Relaxed surfaces of Zr4Sb2O (I4/mmm)

Miller indices refer to the conventional cell with roughly a = 4.2 Å, c = 15.0 Å. A slab's termination, or an adsorbate's site, needn't be the most stable one. Unless it was free, the lattice is the bulk crystal's, which may come from another functional.

A (001) slab (2 O, 4 Sb and 8 Zr atoms), relaxed in r2SCAN:
14
Lattice="4.3291 0 0 0 4.3291 0 0 0 27.5473" pbc="T T F"
Sb 2.165 2.165 7.705
Zr 0 0 7.773
Zr 2.165 0 10.01
Zr 0 2.165 10.01
O 0 0 10.057
Sb 2.165 2.165 12.194
Zr 0 0 12.455
Zr 2.165 2.165 15.093
Sb 0 0 15.353
Zr 2.165 0 17.537
Zr 0 2.165 17.537
O 2.165 2.165 17.49
Sb 0 0 19.842
Zr 2.165 2.165 19.774

A (001) slab with H added as an adsorbate (1 H, 4 O, 8 Sb and 16 Zr atoms), relaxed in r2SCAN with the first 14 atoms held:
29
Lattice="4.3291 4.3291 0 -4.3291 4.3291 0 0 0 27.5473" pbc="T T F"
Zr 0 0 6.523
Sb -2.165 2.165 6.455
Sb 2.165 2.165 6.455
Zr 0 4.329 6.523
O 0 0 8.807
Zr 0 2.165 8.76
Zr -2.165 4.329 8.76
O 0 4.329 8.807
Zr 2.165 4.329 8.76
Zr 0 6.494 8.76
Sb -2.165 2.165 10.944
Sb 2.165 2.165 10.944
Zr 0 0 11.205
Zr 0 4.329 11.205
Zr -2.165 2.165 13.849
Zr 2.165 2.165 13.827
Sb 0 0 14.11
Sb 0 4.329 14.11
O -2.165 2.165 16.233
O 2.165 2.165 16.201
Zr 0.008 2.165 16.297
Zr -2.165 4.337 16.297
Zr 2.165 4.321 16.297
Zr -0.008 6.494 16.297
Zr -2.165 2.165 18.527
Sb 0 0 18.57
Sb 0 4.329 18.57
Zr 2.165 2.165 18.762
H 2.165 2.165 20.611
